Relaxed structures: amorphous Mg50Zr50 oxide

A learned potential made each cell by melting and quenching, and DFT then relaxed it at 0 K.

A cell of the glass, with its volume free (Mg20O60Zr20), relaxed in r2SCAN+rVV10:
100
Lattice="10.5781 0 0 0 10.5781 0 0 0 10.5781" pbc="T T T"
O 8.959 3.33 0.014
Mg 2.697 9.406 0.04
Zr 5.631 8.457 0.178
Zr 10.383 0.717 0.282
O 2.007 7.486 0.52
O 6.463 4.113 0.604
Zr 2.14 3.275 0.744
O 8.928 6.605 0.678
O 3.478 5.107 0.821
Mg 4.486 1.054 0.964
O 5.54 6.754 1.146
O 10.408 9.309 1.053
Mg 8.379 4.734 1.283
O 6.308 1.357 1.434
O 4.206 9.672 1.357
O 7.193 8.858 1.579
O 8.936 0.907 1.69
O 0.914 1.74 1.769
O 3.79 2.695 1.878
Zr 9.148 8.129 2.012
Zr 5.138 4.583 2.098
Zr 2.205 6.238 2.152
Mg 7.319 0.044 2.376
O 1.519 4.342 2.561
Mg 6.264 7.418 2.928
O 0.048 6.925 3.037
O 9.118 4.318 3.102
Mg 10.555 0.631 3.185
Mg 3.57 9.577 3.19
O 3.921 5.737 3.271
O 6.679 5.525 3.41
O 2.524 7.85 3.419
O 5.771 3.175 3.57
O 9.813 9.487 3.705
O 8.053 7.681 3.76
Mg 3.827 2.457 3.877
O 1.746 10.274 3.855
Zr 0.35 3.47 3.951
O 5.07 8.493 4.066
O 7.199 0.151 4.33
Mg 7.61 2.155 4.251
Zr 8.834 5.917 4.367
Zr 0.833 8.45 4.361
O 4.221 0.561 4.498
O 9.661 1.912 4.51
O 1.843 2.24 4.712
Mg 3.821 7.051 4.71
Zr 5.878 4.559 5.147
O 3.886 3.876 5.245
Mg 8.548 9.115 5.2
O 10.508 4.901 5.297
Zr 5.688 9.871 5.424
Zr 2.446 0.536 5.717
O 9.993 7.532 5.731
O 7.063 3.029 5.919
O 7.652 5.634 5.962
O 4.967 6.269 6.042
O 2.356 6.551 6.081
O 1.519 9.231 6.175
Mg 9.808 1.586 6.499
O 7.058 8.621 6.455
O 4.047 9.411 6.739
O 9.194 10.285 6.802
Zr 3.338 4.843 6.892
Zr 0.428 6.181 6.958
Mg 5.704 2.25 7.14
O 6.262 0.376 7.209
O 1.035 0.96 7.232
O 3.742 1.463 7.213
Mg 6.453 6.854 7.217
O 5.179 4.082 7.363
Mg 7.958 4.272 7.35
O 9.348 2.985 7.697
O 1.439 4.491 7.704
Mg 3.225 7.796 7.66
Zr 0.311 9.562 7.762
O 9.606 5.646 8.331
O 1.278 7.539 8.348
Zr 7.711 9.725 8.309
Zr 4.58 10.545 8.477
Mg 2.379 1.949 8.582
O 3.922 6.048 8.56
O 6.942 5.432 8.662
O 9.367 8.493 8.83
O 6.109 2.508 9.091
O 6.774 7.999 9.055
Zr 10.339 3.871 9.181
O 4.035 8.728 9.321
Zr 5.275 4.458 9.392
Mg 8.294 6.732 9.38
O 8.78 0.632 9.498
O 3.355 3.467 9.491
O 1.046 9.966 9.594
O 0.904 2.259 9.818
Mg 2.454 5.954 9.824
O 6.236 10.399 9.762
O 3.394 0.748 9.922
Mg 0.327 8.006 10.139
Zr 7.398 1.923 10.496
O 0.984 4.874 10.57

A cell of the glass, with its volume free (Mg20O60Zr20), relaxed in r2SCAN+rVV10:
100
Lattice="10.6121 0 0 0 10.6121 0 0 0 10.6121" pbc="T T T"
Mg 1.321 5.812 0.047
Zr 6.755 10.05 0.042
O 8.649 0.736 0.346
Mg 8.796 5.116 0.305
O 7.122 3.501 0.698
O 8.196 8.684 0.677
Zr 10.469 2.345 1.022
O 5.128 6.111 1.008
O 5.783 0.759 1.096
O 3.001 8.721 1.116
O 2.953 0.806 1.236
O 4.318 3.527 1.241
O 5.622 8.769 1.449
Zr 9.78 9.759 1.441
O 1.611 3.145 1.669
O 2.249 5.933 1.75
O 7.995 6.152 1.883
O 9.831 4.001 2.056
Mg 6.009 2.421 2.205
O 10.467 0.871 2.41
Zr 7.145 7.803 2.527
Zr 4.461 10.279 2.454
Zr 4.362 5.205 2.726
O 0.517 8.907 2.698
Mg 2.991 2.309 2.808
Mg 7.889 4.312 2.771
Mg 1.073 4.782 2.885
Zr 2.213 7.722 2.852
O 7.898 2.09 3.07
O 8.594 9.208 3.241
O 4.635 1.495 3.376
O 5.964 4.203 3.428
O 3.011 9.512 3.694
Mg 1.231 10.548 3.72
O 3.777 6.849 3.754
Mg 9.779 2.875 3.878
O 3.246 3.987 3.942
O 6.066 10.103 3.926
O 0.807 6.623 4.078
O 6.351 6.935 4.062
Zr 7.874 0.497 4.273
Mg 10.101 8.231 4.309
O 2.007 1.545 4.353
O 0.672 3.943 4.602
O 8.806 4.458 4.607
Mg 7.549 5.857 5.132
Mg 5.051 0.864 5.199
O 9.607 1.466 5.156
Mg 5.267 3.949 5.38
Mg 4.843 7.205 5.398
O 0.505 9.641 5.351
O 9.091 7.029 5.52
Zr 2.252 3.025 5.58
O 6.884 1.702 5.686
Zr 10.528 5.512 5.74
O 8.435 10.025 6.167
O 4.192 2.488 6.275
Mg 8.158 3.26 6.261
O 4.265 5.433 6.327
O 6.787 4.617 6.36
Mg 1.823 8.784 6.498
Zr 10.308 0.366 6.722
Mg 8.097 8.206 6.694
O 6.287 7.585 6.797
O 3.502 7.922 6.758
O 5.201 0.078 7.006
O 1.056 1.933 7.034
O 1.614 4.54 6.995
O 0.91 7.037 7.112
Mg 7.228 0.472 7.195
O 9.623 4.345 7.214
Zr 2.922 6.106 7.638
Mg 6.12 5.823 7.674
Mg 5.015 8.877 7.744
O 8.987 1.67 7.937
Zr 4.865 1.859 8.112
O 1.009 9.765 8.05
Zr 0.287 3.307 8.329
O 8.968 8.319 8.406
O 6.432 3.153 8.658
Zr 0.223 7.936 8.919
O 6.61 0.666 9.036
O 4.607 6.156 8.985
O 3.364 1.217 9.224
O 4.113 3.605 9.195
O 3.759 9.306 9.295
O 7.235 5.629 9.538
O 2.244 7.078 9.503
O 6.115 8.437 9.522
Zr 7.89 2.255 9.689
O 1.565 4.172 9.678
Mg 7.886 7.427 9.735
O 9.541 3.421 10.008
O 0.989 1.607 10.081
O 10.122 6.461 10.2
Zr 2.276 10.282 10.195
Zr 5.613 4.573 10.26
Zr 4.293 7.689 10.426
Zr 2.828 2.757 10.531
O 0.446 9.305 10.571

A cell of the glass, with its volume free (Mg20O60Zr20), relaxed in r2SCAN+rVV10:
100
Lattice="10.6115 0 0 0 10.6115 0 0 0 10.6115" pbc="T T T"
O 6.495 0.954 0.199
O 3.487 1.606 0.279
O 0.425 2.269 0.382
O 0.53 6.108 0.358
O 9.889 9.316 0.461
Zr 10.508 4.199 0.563
O 4.279 9.608 0.846
Zr 7.966 2.331 0.861
O 6.814 5.829 1.262
Mg 10.44 7.7 1.369
Zr 5.032 0.94 1.529
Zr 2.469 5.777 1.535
O 1.891 10.509 1.478
Mg 5.517 4.39 1.581
O 7.234 9.239 1.567
Zr 1.961 2.093 1.757
Mg 10.547 10.6 1.828
O 8.755 0.892 1.925
O 9.208 3.709 2.087
O 6.296 2.645 2.171
O 1.209 4.096 2.32
O 1.81 7.535 2.299
Zr 6.846 7.521 2.43
O 8.964 7.063 2.534
Zr 3.158 9.048 2.515
O 4.025 5.093 2.605
O 3.59 2.196 2.876
Mg 8.239 5.193 2.872
O 0.661 1.495 3.161
O 4.883 7.979 3.225
Mg 8.236 10.138 3.207
O 5.043 0.017 3.341
O 10.171 9.433 3.446
Zr 10.139 3.156 4.017
O 6.72 5.864 3.969
Mg 6.583 2.182 4.097
Mg 3.71 3.768 4.139
O 2.519 9.999 4.079
O 7.523 8.511 4.182
O 9.505 5.444 4.447
Mg 4.887 6.403 4.414
O 8.076 3.367 4.496
Mg 3.719 1.016 4.614
Zr 9.488 7.573 4.591
O 7.305 0.466 4.704
Zr 0.71 10.552 4.907
Zr 5.82 9.455 5.008
O 9.811 1.417 5.099
O 4.945 2.573 5.066
O 0.966 3.881 5.234
O 0.78 7.299 5.199
O 3.474 5.374 5.265
O 2.036 1.462 5.794
Zr 7.795 4.986 5.763
Zr 1.635 5.725 5.96
O 5.126 7.695 6.012
O 9.825 9.483 6.024
O 4.363 10.444 6.149
O 8.474 6.948 6.415
Zr 8.459 0.486 6.496
O 1.698 9.642 6.636
O 6.067 4.745 6.744
Mg 5.581 2.849 6.845
Mg 3.501 8.675 6.838
O 6.877 9.646 6.769
Mg 0.691 2.956 6.987
Mg 4.601 5.98 7.205
O 8.869 4.243 7.254
O 2.749 6.966 7.377
Zr 2.718 0.696 7.536
O 7.087 1.682 7.461
O 9.94 1.594 7.594
O 0.8 4.938 7.739
Zr 7.161 7.885 7.946
Zr 0.147 9.114 7.958
Mg 5.678 0.142 8.106
O 4.46 1.816 8.117
Mg 9.602 5.892 8.068
O 3.467 4.73 8.22
Mg 8.479 2.739 8.423
O 8.832 9.548 8.417
O 1.878 2.29 8.497
O 0.387 7.306 8.57
O 3.814 9.711 8.64
O 5.567 6.865 8.749
Zr 2.038 6.056 9.074
O 8.19 6.682 9.146
O 1.263 10.398 9.076
Mg 0.157 1.354 9.336
Zr 3.719 3.219 9.439
O 6.457 9.263 9.379
O 8.786 1.271 9.887
Mg 6.742 5.536 9.87
Mg 4.714 8.319 9.865
O 8.734 3.876 10.136
O 5.439 3.957 10.27
Mg 2.778 10.325 10.329
Zr 8.102 10.019 10.413
O 2.236 4.322 10.556
O 3.255 6.901 10.571

A cell of the glass, with its volume free (Mg20O60Zr20), relaxed in r2SCAN+rVV10:
100
Lattice="10.5984 0 0 0 10.5984 0 0 0 10.5984" pbc="T T T"
O 7.968 4.163 0.029
Zr 3.538 7.39 0.034
O 0.425 0.802 0.368
O 9.834 8.907 0.381
O 10.522 3.421 0.476
O 4.57 5.287 0.475
O 2.747 2.733 0.579
O 5.682 2.999 0.684
Mg 0.577 7.272 0.765
O 8.434 1.057 1.123
O 2.186 6.213 1.096
O 4.249 0.277 1.346
Mg 7.463 2.744 1.333
Mg 0.814 9.695 1.394
Mg 8.946 5.214 1.486
O 6.557 9.475 1.629
Zr 6.706 7.382 1.838
O 4.548 7.826 1.76
Zr 10.316 2.15 2.024
Zr 2.697 1.497 2.306
Zr 4.973 4.296 2.284
O 8.609 6.866 2.548
O 0.887 8.127 2.524
O 8.866 3.6 2.579
O 6.534 5.422 2.585
Mg 7.816 10.559 2.691
O 0.969 0.488 2.817
Zr 4.794 9.503 2.993
O 1.296 3.019 3.128
Mg 2.35 6.941 3.08
O 6.346 2.793 3.319
O 3.83 2.851 3.329
O 3.74 5.463 3.442
O 9.037 1.356 3.577
Mg 9.99 7.854 3.715
O 3.522 0.37 3.854
O 6.221 7.91 3.901
O 8.846 9.435 3.867
O 6.193 0.052 4.043
O 1.129 5.796 4.244
Mg 7.486 6.21 4.204
O 3.495 8.411 4.346
Zr 8.045 2.92 4.409
Zr 2.5 4.261 4.496
Zr 4.99 1.72 4.76
Zr 9.947 0.179 4.961
O 8.541 4.671 5.12
Mg 7.093 9.218 5.25
Mg 4.839 7.194 5.411
O 0.47 9.043 5.415
Mg 10.329 5.285 5.452
O 8.961 7.099 5.521
Zr 2.498 9.86 5.487
O 1.218 0.944 5.702
O 6.21 5.659 5.655
O 3.978 3.183 5.887
O 9.438 2.091 6.005
O 6.719 2.174 5.958
O 1.25 4.036 6.178
O 4.233 0.507 6.251
O 3.295 5.833 6.276
O 8.573 10.15 6.396
O 5.847 8.527 6.713
Mg 4.829 4.732 6.942
Zr 7.81 5.659 6.96
Zr 9.743 8.412 7.02
Zr 0.74 2.334 7.099
O 2.785 9.198 7.281
Zr 7.996 1.898 7.546
O 9.944 5.19 7.461
Mg 3.963 1.971 7.578
Zr 1.766 5.745 7.622
Mg 4.599 9.739 7.669
O 0.75 7.477 7.835
O 7.791 3.864 8.085
O 8.341 7.322 8.089
O 6.066 5.862 8.176
O 2.141 1.674 8.307
O 10.325 9.916 8.383
Mg 6.417 7.808 8.522
O 9.891 2.182 8.64
O 4.759 3.512 8.67
Mg 1.513 9.155 8.715
O 4.782 0.705 9.012
O 1.248 4.162 8.97
O 3.03 6.153 9.085
O 7.462 0.997 9.208
Zr 9.694 4.324 9.373
O 4.931 8.69 9.536
O 7.571 9.219 9.701
Zr 6.118 4.668 9.828
Zr 9.269 0.018 10.019
Mg 1.209 2.275 9.952
Mg 8.686 7.579 10.046
Mg 4.32 2.191 10.188
Zr 5.971 10.286 10.309
Mg 2.539 4.678 10.526
O 9.885 6.065 10.487
O 1.998 8.684 10.538
O 6.943 6.678 10.574

A cell of the glass, with its volume free (Mg20O60Zr20), relaxed in r2SCAN+rVV10:
100
Lattice="10.7022 0 0 0 10.7022 0 0 0 10.7022" pbc="T T T"
Zr 4.035 0.837 0.14
O 0.59 7.947 0.051
Mg 4.522 8.043 0.137
O 8.489 8.316 0.075
O 5.289 9.918 0.173
O 7.882 0.439 0.296
Zr 3.073 4.352 0.398
O 6.488 4.86 0.442
Zr 0.761 2.063 0.525
O 9.281 5.752 0.471
O 5.33 2.168 0.888
O 2.741 2.396 1.14
O 2.742 10.249 1.086
O 6.282 7.471 1.156
Zr 7.047 9.508 1.161
O 0.212 0.322 1.447
Mg 8.472 1.992 1.378
Mg 2.021 7.065 1.52
Zr 9.799 7.629 1.571
O 3.671 7.932 1.989
O 4.188 4.565 2.075
O 10.522 2.753 2.23
Mg 9.679 4.521 2.203
Zr 6.251 4.74 2.384
O 7.95 3.611 2.501
Mg 4.226 2.404 2.739
O 1.547 5.534 2.691
O 0.833 8.165 2.696
O 8.575 8.766 2.731
Zr 2.783 9.557 2.948
Mg 5.36 7.796 3.019
O 6.224 9.701 3.016
O 8.423 1.021 3.136
O 9.532 6.235 3.109
O 3.82 0.564 3.398
Zr 10.471 0.979 3.449
Mg 3.028 4.729 3.639
O 6.437 6.213 3.729
O 5.725 3.433 3.907
O 2.939 2.943 4.149
Mg 7.397 2.39 4.167
O 1.43 10.568 4.168
Zr 0.599 6.54 4.264
Mg 8.144 6.971 4.415
O 4.184 8.697 4.422
Zr 7.935 9.982 4.363
Mg 5.049 10.44 4.622
O 0.36 2.181 4.927
O 4.062 5.653 4.917
O 9.722 10.415 5.005
O 6.651 0.709 5.199
Zr 2.325 1.506 5.229
O 1.843 7.752 5.337
O 9.877 7.647 5.357
O 7.201 8.499 5.539
Zr 6.016 4.815 5.604
Mg 0.517 9.278 5.599
O 0.264 5.166 5.673
O 7.984 5.581 5.866
Zr 3.754 7.32 5.92
O 7.293 3.071 6.055
O 4.156 0.806 6.205
Mg 0.116 3.337 6.558
O 5.631 6.556 6.704
O 4.952 3.532 6.918
Zr 9.578 6.276 6.917
O 1.623 10.386 6.88
Zr 6.016 1.667 6.955
O 1.837 2.417 7.112
O 4.567 8.972 7.127
Zr 6.571 8.39 7.492
O 9.606 1.923 7.682
O 3.147 6.382 7.748
Mg 8.137 3.63 7.762
Zr 3.34 10.377 7.853
O 7.133 10.372 7.913
Mg 0.606 0.957 8.036
Mg 3.427 2.976 8.021
O 9.842 4.584 8.015
O 0.245 7.403 8.055
O 8.265 7.427 8.268
Mg 4.989 5.645 8.381
O 7.008 2.246 8.681
O 6.949 4.961 8.737
O 4.364 1.236 8.769
Zr 8.539 0.822 9.061
Zr 1.95 7.224 9.057
Mg 9.741 8.419 9.243
O 10.202 10.299 9.157
O 5.692 7.396 9.26
O 2.797 8.992 9.322
O 4.171 4.063 9.482
O 1.829 0.956 9.687
Mg 10.035 4.389 9.913
Mg 6.039 3.38 9.965
Zr 7.313 6.456 10.177
O 9.523 2.503 10.399
O 1.161 4.082 10.487
O 2.966 6.377 10.638
Mg 1.147 9.938 10.611

A cell of the glass, with its volume free (Mg20O60Zr20), relaxed in r2SCAN+rVV10:
100
Lattice="10.5839 0 0 0 10.5839 0 0 0 10.5839" pbc="T T T"
O 8.707 6.304 0.043
O 9.583 8.973 0.127
O 7.356 0.424 0.226
Zr 3.276 0.706 0.156
Zr 10.483 5.261 0.393
O 5.074 5.38 0.61
O 6.353 8.09 0.587
O 3.586 2.659 0.907
O 2.108 4.845 0.936
O 3.604 7.67 0.998
Mg 8.217 7.919 1.103
Mg 0.353 10.346 1.12
O 4.762 10.352 1.083
O 6.434 2.488 1.314
O 10.516 3.411 1.345
O 1.797 1.066 1.839
Zr 3.556 5.907 2.019
Zr 5.164 8.65 2.115
Zr 1.735 3.112 2.182
Zr 7.539 0.873 2.295
O 10.367 5.871 2.323
O 9.328 0.137 2.362
O 1.102 9.169 2.522
Zr 4.913 2.679 2.67
O 8.619 7.876 2.971
Mg 9.544 4.097 3.067
O 3.397 4.057 3.189
Zr 10.551 7.647 3.201
O 6.618 9.712 3.198
O 8.55 2.391 3.345
O 4.996 6.885 3.311
O 2.264 6.562 3.568
O 3.794 1.269 3.671
Zr 2.219 10.389 3.665
O 5.834 4.081 3.816
O 3.998 9.274 3.801
O 6.29 1.535 3.976
O 0.758 3.725 3.952
Mg 9.691 0.834 4.194
O 8.256 4.899 4.353
Mg 6.467 5.972 4.395
O 0.974 1.049 4.626
Mg 7.9 8.795 4.572
Mg 1.11 5.468 4.899
Zr 5.222 0.003 4.972
Zr 7.386 3.154 5.007
O 10.401 6.962 5.032
Mg 4.242 4.08 5.117
Zr 3.554 7.336 5.065
O 1.91 8.919 5.179
O 9.568 9.665 5.247
O 4.877 5.83 5.797
O 7.392 7.241 5.774
O 8.93 2.006 5.875
Zr 0.916 2.673 5.854
Mg 8.995 5.904 6.045
O 6.895 10.007 5.988
O 2.813 3.128 6.074
O 4.703 8.629 6.163
O 5.523 3.058 6.326
O 2.19 6.347 6.327
O 4.069 0.602 6.519
O 0.057 4.462 6.461
Zr 0.333 8.519 6.477
Mg 8.552 0.209 6.713
O 7.815 4.377 6.835
Mg 5.916 4.834 7.385
Zr 6.351 8.114 7.36
O 10.117 6.932 7.541
Mg 3.587 9.559 7.524
O 0.238 1.984 7.606
Zr 3.997 2.344 7.684
Zr 9.107 3.271 7.912
O 1.821 8.856 7.93
O 9.959 9.852 7.887
Zr 1.529 5.62 8.138
O 8 1.492 8.398
O 2.51 3.784 8.585
O 6.292 6.408 8.556
O 7.508 9.148 8.654
Mg 1.082 10.497 8.749
O 2.554 1.22 8.85
O 4.755 8.731 8.833
O 5.207 3.606 8.912
O 10.557 4.243 9.145
O 3.193 6.27 9.112
O 5.048 1.014 9.278
Mg 1.072 2.569 9.267
Mg 9.6 7.569 9.283
O 7.885 3.795 9.577
Zr 8.923 10.51 9.575
Zr 6.577 2.274 9.851
O 0.77 6.74 9.87
Mg 4.869 7.063 9.915
Mg 2.33 7.99 9.899
Mg 3.7 4.412 10.047
Mg 5.95 9.787 9.955
O 10.53 1.01 10.082
Mg 6.992 5.444 10.184
O 1.959 9.811 10.481
